Relaxed structures from a DFT study of interstitial Ni at the As core of the 30° Shockley partial in GaAs (F-43m)

They can include metastable forms and reference structures, such as a clean host or a free molecule. Learned potentials proposed many of the starting structures, and made any amorphous part.

The defect in the dipole's cell (As288Ga288Ni, charge -2), relaxed in r2SCAN:
577
Lattice="21.4436 -19.6645 0.9696 20.3312 19.6645 -0.8532 0 0 16.0337" pbc="T T T"
As 12.496 9.402 -0.361
Ga 28.731 10.262 -0.281
As 17.189 6.126 -0.186
As 24.156 6.131 -0.151
Ga 19.509 6.939 -0.152
Ga 26.461 6.954 -0.204
As 19.49 9.394 -0.163
As 26.434 9.407 -0.205
Ga 14.828 10.213 -0.234
Ga 21.808 10.213 -0.155
As 14.855 12.675 -0.205
Ga 17.247 3.669 -0.118
Ga 24.218 3.678 -0.099
As 21.818 12.668 -0.118
Ga 17.187 13.486 -0.13
Ga 24.133 13.493 -0.144
As 24.171 15.945 -0.067
As 17.251 15.942 -0.043
Ga 19.584 16.774 -0.014
As 12.786 -0.446 0.141
Ga 15.075 0.393 0.065
Ga 26.861 -2.857 0.235
Ga 12.936 -2.884 0.29
As 31.642 -3.586 0.394
Ga 10.678 -6.11 0.48
Ga 31.623 -6.069 0.493
As 10.637 -3.657 0.502
As 8.388 -6.967 0.605
Ga 6.156 -2.898 0.733
Ga 33.998 -2.808 0.862
As 6.33 -0.44 0.87
Ga 4.05 0.416 0.955
As 41.204 -0.427 1.109
Ga 38.923 0.412 1.166
As 4.247 2.875 1.201
As 34.158 -0.365 1.281
Ga 6.611 3.677 1.298
As 6.642 6.143 1.365
Ga 34.488 3.749 1.506
As 34.528 6.19 1.535
Ga 8.988 6.92 1.547
Ga 11.329 10.251 1.615
As 11.431 2.795 1.71
As 32.188 2.998 1.674
As 13.685 6.115 1.724
Ga 29.909 7.011 1.672
As 29.892 9.449 1.695
Ga 13.738 3.648 1.827
Ga 27.679 3.686 1.849
As 27.623 6.142 1.791
Ga 16.009 6.937 1.804
As 16 9.398 1.784
As 22.966 9.394 1.845
Ga 18.325 10.212 1.838
Ga 25.276 10.216 1.81
As 25.274 12.665 1.848
As 18.433 2.855 1.908
As 25.383 2.859 1.909
Ga 20.742 3.67 1.917
As 20.68 6.124 1.86
Ga 22.992 6.942 1.853
As 18.343 12.67 1.876
Ga 20.666 13.491 1.895
As 23.222 -0.419 2.044
As 30.041 -0.408 1.952
Ga 18.564 0.403 2.044
Ga 25.52 0.406 2.006
As 20.719 15.947 1.979
Ga 23.042 16.783 1.961
As 16.272 -0.421 2.075
Ga 11.54 0.349 2.116
As 18.728 -16.789 2.21
Ga 21.044 -15.961 2.177
As 21.045 -3.686 2.186
Ga 16.391 -2.872 2.205
Ga 23.355 -2.871 2.188
As 21.108 -13.505 2.251
Ga 16.5 -12.667 2.311
Ga 23.431 -12.687 2.262
As 16.504 -10.218 2.332
As 23.452 -10.229 2.288
Ga 18.813 -9.405 2.289
Ga 25.778 -9.418 2.33
As 18.791 -6.954 2.27
As 25.769 -6.959 2.304
Ga 14.151 -6.145 2.342
Ga 21.102 -6.139 2.254
As 14.1 -3.7 2.292
As 28.052 -3.679 2.282
Ga 30.372 -2.821 2.319
Ga 11.869 -9.403 2.443
Ga 28.094 -6.137 2.375
Ga 32.167 0.658 2.375
As 30.452 -10.262 2.478
As 11.845 -6.958 2.457
As 32.793 -6.935 2.534
Ga 7.248 -6.171 2.64
Ga 9.539 -2.851 2.588
As 7.263 -3.737 2.714
Ga 35.134 -6.151 2.757
As 35.189 -3.692 2.844
Ga 37.546 -2.892 2.939
As 2.866 -0.415 2.949
Ga 7.496 0.392 2.9
Ga 0.575 0.415 3.016
As 37.781 -0.438 3.151
Ga 35.502 0.365 3.248
As 9.638 -0.548 3.288
As 7.772 2.837 3.295
As 35.614 2.854 3.459
Ga 10.155 3.578 3.614
As 10.158 6.07 3.59
Ga 33.376 7.005 3.552
As 12.493 9.402 3.648
Ga 31.082 3.854 3.688
As 31.05 6.268 3.679
Ga 12.486 6.923 3.697
Ga 28.737 10.23 3.726
As 28.841 2.865 3.84
As 17.192 6.124 3.824
Ga 26.464 6.952 3.802
As 19.491 9.394 3.845
As 26.433 9.4 3.802
Ga 14.824 10.217 3.775
As 14.847 12.682 3.806
As 14.95 2.832 3.857
As 21.917 2.853 3.931
Ga 17.256 3.668 3.897
Ga 24.218 3.672 3.907
As 24.159 6.126 3.854
Ga 19.511 6.939 3.858
Ga 21.808 10.213 3.853
As 21.816 12.668 3.89
Ga 17.18 13.488 3.882
Ga 24.13 13.493 3.866
As 24.17 15.947 3.945
As 19.761 -0.418 4.049
Ga 22.054 0.401 4.034
Ga 28.914 0.384 3.976
As 17.236 15.945 3.976
Ga 19.568 16.777 3.996
As 12.846 -0.44 4.144
As 26.631 -0.42 4.052
Ga 15.126 0.379 4.089
As 22.187 -16.786 4.172
Ga 17.577 -15.965 4.231
Ga 24.523 -15.965 4.178
As 17.575 -3.691 4.206
As 24.533 -3.693 4.216
Ga 19.873 -2.869 4.177
Ga 26.849 -2.865 4.25
As 17.64 -13.506 4.297
As 24.588 -13.504 4.265
Ga 19.952 -12.686 4.263
Ga 26.923 -12.69 4.329
As 19.968 -10.229 4.289
Ga 15.348 -9.407 4.346
Ga 22.285 -9.413 4.288
As 15.326 -6.963 4.331
As 22.269 -6.958 4.267
Ga 17.628 -6.14 4.273
Ga 24.588 -6.146 4.292
Ga 12.948 -2.886 4.311
As 13.043 -10.223 4.421
As 26.951 -10.225 4.35
As 29.298 -6.935 4.406
As 31.657 -3.584 4.398
Ga 29.287 -9.412 4.455
Ga 10.715 -6.2 4.515
Ga 31.628 -6.068 4.499
As 10.683 -3.775 4.537
As 8.4 -6.998 4.617
Ga 6.15 -2.876 4.744
Ga 34.036 -2.845 4.854
As 6.271 -0.411 4.886
Ga 32.249 0.654 4.858
Ga 4.002 0.419 4.988
As 41.165 -0.422 5.12
Ga 38.874 0.412 5.198
As 4.229 2.878 5.214
As 34.368 -0.431 5.276
Ga 6.588 3.682 5.279
As 6.638 6.144 5.376
Ga 34.507 3.755 5.479
As 34.534 6.194 5.534
As 32.224 2.978 5.637
Ga 8.985 6.924 5.555
Ga 11.326 10.252 5.623
As 11.382 2.76 5.695
As 13.675 6.098 5.729
Ga 29.904 7.008 5.713
As 29.894 9.44 5.72
Ga 13.714 3.625 5.81
Ga 27.67 3.686 5.828
As 27.618 6.14 5.8
Ga 16.002 6.927 5.811
As 15.995 9.389 5.789
Ga 18.321 10.204 5.846
Ga 25.273 10.205 5.818
As 30.239 -0.349 5.947
As 18.449 2.854 5.917
As 25.376 2.857 5.918
Ga 20.753 3.671 5.928
As 20.684 6.124 5.868
Ga 22.994 6.939 5.859
As 22.963 9.39 5.853
As 18.34 12.661 5.881
As 25.264 12.652 5.855
Ga 20.66 13.485 5.902
Ga 18.619 0.403 6.048
Ga 25.485 0.403 6.041
As 20.708 15.94 5.983
Ga 23.026 16.778 5.966
As 16.346 -0.43 6.073
As 23.2 -0.423 6.064
As 18.713 -16.788 6.221
Ga 21.033 -15.96 6.187
As 21.044 -3.689 6.196
Ga 16.422 -2.881 6.212
Ga 23.352 -2.873 6.198
Ga 11.616 0.325 6.154
As 21.102 -13.502 6.26
Ga 16.504 -12.666 6.315
Ga 23.426 -12.683 6.269
As 16.506 -10.219 6.341
As 23.451 -10.224 6.296
Ga 18.814 -9.406 6.297
Ga 25.778 -9.409 6.343
As 18.792 -6.955 6.279
As 25.775 -6.948 6.313
Ga 14.174 -6.167 6.349
Ga 21.101 -6.14 6.263
As 14.137 -3.72 6.287
As 28.074 -3.658 6.287
Ga 30.399 -2.783 6.317
Ga 28.104 -6.12 6.381
As 30.448 -10.26 6.488
Ga 11.892 -9.468 6.455
As 11.893 -7.045 6.463
As 32.788 -6.934 6.545
Ga 7.238 -6.199 6.638
Ga 9.553 -3.023 6.603
As 7.236 -3.763 6.72
Ga 35.128 -6.149 6.776
As 35.171 -3.689 6.878
Ga 37.522 -2.878 6.957
As 2.816 -0.42 6.957
Ga 0.546 0.42 7.015
Ga 7.342 0.402 6.957
As 9.529 -0.632 7.221
As 37.697 -0.417 7.194
Ga 35.405 0.448 7.331
As 7.754 2.834 7.293
As 35.592 2.907 7.48
Ga 10.152 3.573 7.618
As 10.152 6.065 7.595
Ga 33.38 6.974 7.569
Ga 31.083 3.729 7.677
As 31.071 6.179 7.68
Ga 12.484 6.919 7.702
As 12.491 9.399 7.653
Ga 28.729 10.234 7.735
As 14.949 2.84 7.849
As 28.811 2.885 7.84
As 17.195 6.127 7.83
Ga 26.46 6.943 7.813
As 26.431 9.392 7.811
Ga 14.824 10.209 7.782
As 14.85 12.671 7.811
Ga 28.996 0.441 7.913
As 21.922 2.852 7.944
Ga 17.258 3.672 7.896
Ga 24.222 3.674 7.918
As 24.155 6.126 7.865
Ga 19.513 6.939 7.864
As 19.489 9.394 7.854
Ga 21.806 10.21 7.861
As 21.809 12.664 7.898
Ga 17.181 13.484 7.886
Ga 24.122 13.485 7.873
As 24.147 15.936 7.95
As 26.697 -0.409 8.033
As 17.239 15.939 7.972
Ga 19.568 16.774 8.002
As 12.952 -0.462 8.108
As 19.765 -0.42 8.075
Ga 15.202 0.394 8.057
Ga 22.051 0.4 8.058
As 22.18 -16.783 8.179
Ga 17.572 -15.957 8.245
Ga 24.514 -15.954 8.189
As 17.582 -3.697 8.224
As 24.54 -3.683 8.224
Ga 19.879 -2.872 8.192
As 17.635 -13.5 8.309
As 24.582 -13.497 8.273
Ga 19.948 -12.681 8.273
Ga 26.921 -12.696 8.342
As 19.967 -10.225 8.3
Ga 22.284 -9.408 8.297
As 15.331 -6.972 8.349
As 22.271 -6.953 8.277
Ga 17.632 -6.147 8.287
Ga 24.591 -6.138 8.3
Ga 12.991 -2.918 8.297
Ga 26.859 -2.857 8.252
As 13.046 -10.253 8.449
As 26.949 -10.229 8.36
Ga 15.347 -9.419 8.36
As 29.293 -6.933 8.415
As 31.642 -3.584 8.411
Ga 29.282 -9.408 8.463
Ga 10.741 -6.302 8.489
Ga 31.622 -6.067 8.51
As 10.76 -3.899 8.496
As 8.398 -7.001 8.62
Ga 6.12 -2.892 8.75
Ga 33.998 -2.806 8.879
As 6.158 -0.425 8.919
Ga 3.913 0.431 8.996
As 41.174 -0.427 9.121
Ga 38.901 0.413 9.18
As 4.215 2.88 9.222
As 34.163 -0.363 9.298
Ga 6.589 3.661 9.295
As 6.635 6.13 9.387
Ga 34.488 3.749 9.53
As 34.527 6.19 9.565
Ga 8.979 6.927 9.558
Ga 11.326 10.249 9.63
As 11.423 2.796 9.688
As 32.188 2.998 9.694
As 13.687 6.121 9.733
Ga 29.909 7 9.691
As 29.896 9.436 9.714
As 9.581 -0.639 9.798
Ga 13.738 3.658 9.812
As 27.623 6.137 9.809
Ga 16.013 6.939 9.819
As 15.999 9.398 9.8
Ga 25.275 10.211 9.824
As 18.441 2.855 9.923
As 25.383 2.857 9.928
Ga 20.747 3.673 9.933
Ga 27.679 3.682 9.868
As 20.683 6.125 9.877
Ga 22.994 6.941 9.869
As 22.965 9.393 9.861
Ga 18.323 10.211 9.855
As 18.337 12.667 9.892
As 25.271 12.659 9.858
Ga 20.657 13.486 9.912
As 30.042 -0.406 9.971
Ga 25.52 0.404 10.029
As 20.701 15.941 9.995
Ga 23.017 16.775 9.976
As 16.332 -0.425 10.089
As 23.222 -0.419 10.072
Ga 11.774 0.373 10.066
Ga 18.607 0.405 10.065
As 18.715 -16.788 10.226
Ga 21.027 -15.956 10.192
As 21.047 -3.686 10.211
Ga 16.422 -2.877 10.222
Ga 23.356 -2.87 10.21
As 21.1 -13.5 10.268
Ga 16.499 -12.669 10.333
Ga 23.422 -12.681 10.279
As 23.448 -10.224 10.305
Ga 18.813 -9.406 10.311
Ga 25.774 -9.411 10.349
As 18.793 -6.954 10.296
As 25.766 -6.954 10.322
Ga 21.103 -6.139 10.276
As 14.136 -3.714 10.307
As 28.051 -3.678 10.3
Ga 30.371 -2.82 10.337
As 16.504 -10.22 10.358
Ga 14.17 -6.162 10.359
Ga 28.093 -6.135 10.393
Ga 32.169 0.657 10.394
As 30.446 -10.258 10.492
Ga 11.89 -9.462 10.475
As 11.888 -7.036 10.491
Ga 9.585 -3.021 10.451
As 32.791 -6.936 10.55
Ga 7.246 -6.185 10.643
As 7.26 -3.746 10.707
Ga 35.133 -6.152 10.774
As 35.186 -3.693 10.862
Ga 7.511 0.364 10.86
Ga 37.543 -2.892 10.959
As 2.78 -0.424 10.977
Ga 0.513 0.42 11.042
As 37.781 -0.439 11.175
Ga 35.502 0.364 11.271
As 7.801 2.805 11.284
As 35.613 2.853 11.482
Ga 10.169 3.593 11.614
As 10.158 6.08 11.588
Ga 33.377 7.007 11.59
Ga 31.084 3.855 11.709
As 31.05 6.269 11.701
Ga 12.489 6.925 11.71
As 12.494 9.404 11.662
Ga 28.738 10.234 11.738
As 17.195 6.129 11.839
Ga 26.464 6.954 11.819
As 26.434 9.402 11.818
Ga 14.825 10.218 11.792
As 14.847 12.682 11.823
As 14.939 2.85 11.86
As 28.842 2.866 11.86
Ga 17.251 3.674 11.904
Ga 24.217 3.673 11.926
As 24.159 6.127 11.872
Ga 19.513 6.941 11.873
As 19.491 9.395 11.861
Ga 21.808 10.213 11.869
As 21.815 12.666 11.904
Ga 17.18 13.488 11.901
Ga 24.128 13.49 11.877
As 24.167 15.941 11.947
Ga 28.915 0.385 11.996
As 21.916 2.854 11.951
As 17.235 15.944 11.995
Ga 19.567 16.776 12.019
As 12.87 -0.427 12.125
As 19.754 -0.415 12.09
As 26.631 -0.42 12.074
Ga 15.141 0.4 12.055
Ga 22.05 0.402 12.064
As 22.166 -16.783 12.185
Ga 24.498 -15.955 12.195
As 17.573 -3.686 12.24
As 24.533 -3.691 12.237
Ga 19.873 -2.867 12.203
Ga 17.574 -15.965 12.253
As 17.639 -13.506 12.319
As 24.579 -13.497 12.28
Ga 19.95 -12.685 12.284
Ga 26.917 -12.69 12.347
As 19.968 -10.229 12.311
Ga 22.284 -9.412 12.308
As 22.269 -6.957 12.289
Ga 17.627 -6.137 12.3
Ga 24.588 -6.144 12.312
Ga 12.95 -2.884 12.289
Ga 26.85 -2.865 12.27
As 26.949 -10.225 12.364
Ga 15.346 -9.402 12.373
As 15.324 -6.956 12.365
As 29.298 -6.937 12.424
As 31.657 -3.585 12.416
As 13.043 -10.22 12.475
Ga 29.286 -9.414 12.474
Ga 10.712 -6.189 12.479
Ga 31.628 -6.07 12.517
As 10.685 -3.759 12.489
As 8.4 -6.992 12.624
Ga 6.147 -2.887 12.749
Ga 34.036 -2.847 12.873
As 6.256 -0.426 12.853
Ga 32.252 0.653 12.878
Ga 3.987 0.418 12.955
As 41.158 -0.424 13.161
Ga 38.87 0.411 13.229
As 4.215 2.872 13.209
As 34.37 -0.433 13.298
Ga 6.58 3.646 13.261
As 6.636 6.122 13.375
Ga 34.509 3.755 13.504
As 9.47 -0.603 13.613
As 34.536 6.194 13.564
Ga 8.98 6.908 13.563
Ga 11.326 10.247 13.641
As 11.396 2.806 13.668
As 32.226 2.978 13.657
As 13.681 6.112 13.744
Ga 29.904 7.022 13.731
As 29.89 9.458 13.739
Ga 13.729 3.642 13.842
Ga 27.671 3.692 13.846
As 27.619 6.148 13.818
Ga 16.006 6.936 13.825
As 16 9.397 13.806
Ga 25.275 10.214 13.833
As 18.433 2.856 13.931
As 25.377 2.86 13.936
Ga 20.743 3.67 13.944
As 20.681 6.124 13.885
Ga 22.993 6.941 13.876
As 22.965 9.393 13.869
Ga 18.326 10.21 13.863
As 18.346 12.666 13.898
As 25.269 12.661 13.866
Ga 20.668 13.489 13.919
As 30.242 -0.35 13.965
As 20.724 15.944 13.999
Ga 23.047 16.78 13.98
As 16.268 -0.414 14.105
As 23.198 -0.421 14.089
Ga 11.649 0.305 14.115
Ga 18.566 0.405 14.075
Ga 25.484 0.406 14.062
As 18.714 -16.789 14.241
Ga 21.032 -15.961 14.209
As 21.041 -3.687 14.22
Ga 16.392 -2.865 14.231
Ga 23.35 -2.872 14.22
As 21.103 -13.503 14.28
Ga 16.505 -12.663 14.337
Ga 23.427 -12.684 14.29
As 23.453 -10.225 14.315
Ga 18.814 -9.404 14.319
As 18.79 -6.953 14.303
As 25.777 -6.95 14.33
Ga 21.1 -6.139 14.285
As 14.099 -3.689 14.31
As 28.076 -3.66 14.305
Ga 30.4 -2.784 14.335
As 16.506 -10.216 14.365
Ga 25.78 -9.41 14.359
Ga 14.149 -6.137 14.368
Ga 28.106 -6.123 14.399
As 30.449 -10.271 14.504
Ga 11.87 -9.399 14.487
As 11.846 -6.953 14.499
Ga 9.533 -2.85 14.509
As 32.788 -6.938 14.562
Ga 7.241 -6.175 14.647
As 7.258 -3.742 14.72
Ni 9.508 1.49 14.694
Ga 35.128 -6.151 14.794
As 35.173 -3.691 14.897
Ga 7.461 0.344 14.886
Ga 37.525 -2.88 14.978
As 2.87 -0.42 14.973
Ga 0.587 0.415 15.04
As 37.699 -0.42 15.223
As 7.718 2.871 15.29
Ga 35.407 0.444 15.354
As 35.598 2.902 15.499
As 10.16 6.067 15.61
Ga 33.373 6.999 15.585
Ga 10.204 3.597 15.682
Ga 31.083 3.736 15.693
As 31.07 6.187 15.696
Ga 12.489 6.922 15.721
Ga 28.998 0.444 15.928
As 14.932 2.843 15.882
As 28.813 2.889 15.856
As 26.7 -0.408 16.048
As 21.916 2.855 15.96
As 19.737 -0.417 16.091
Ga 22.031 0.402 16.074
As 22.194 -16.786 16.194
Ga 24.53 -15.964 16.205
As 17.56 -3.686 16.24
As 24.542 -3.685 16.241
Ga 19.862 -2.869 16.208
Ga 17.578 -15.959 16.265
As 17.64 -13.502 16.327
As 24.59 -13.505 16.289
Ga 19.953 -12.684 16.293
Ga 26.928 -12.703 16.347
As 19.971 -10.227 16.317
Ga 22.288 -9.41 16.315
As 22.274 -6.955 16.294
Ga 17.618 -6.137 16.303
Ga 24.594 -6.14 16.317
As 26.953 -10.235 16.372
Ga 15.34 -9.403 16.376
As 15.313 -6.955 16.364
As 29.295 -6.939 16.432
As 13.033 -10.22 16.465
Ga 29.286 -9.416 16.48
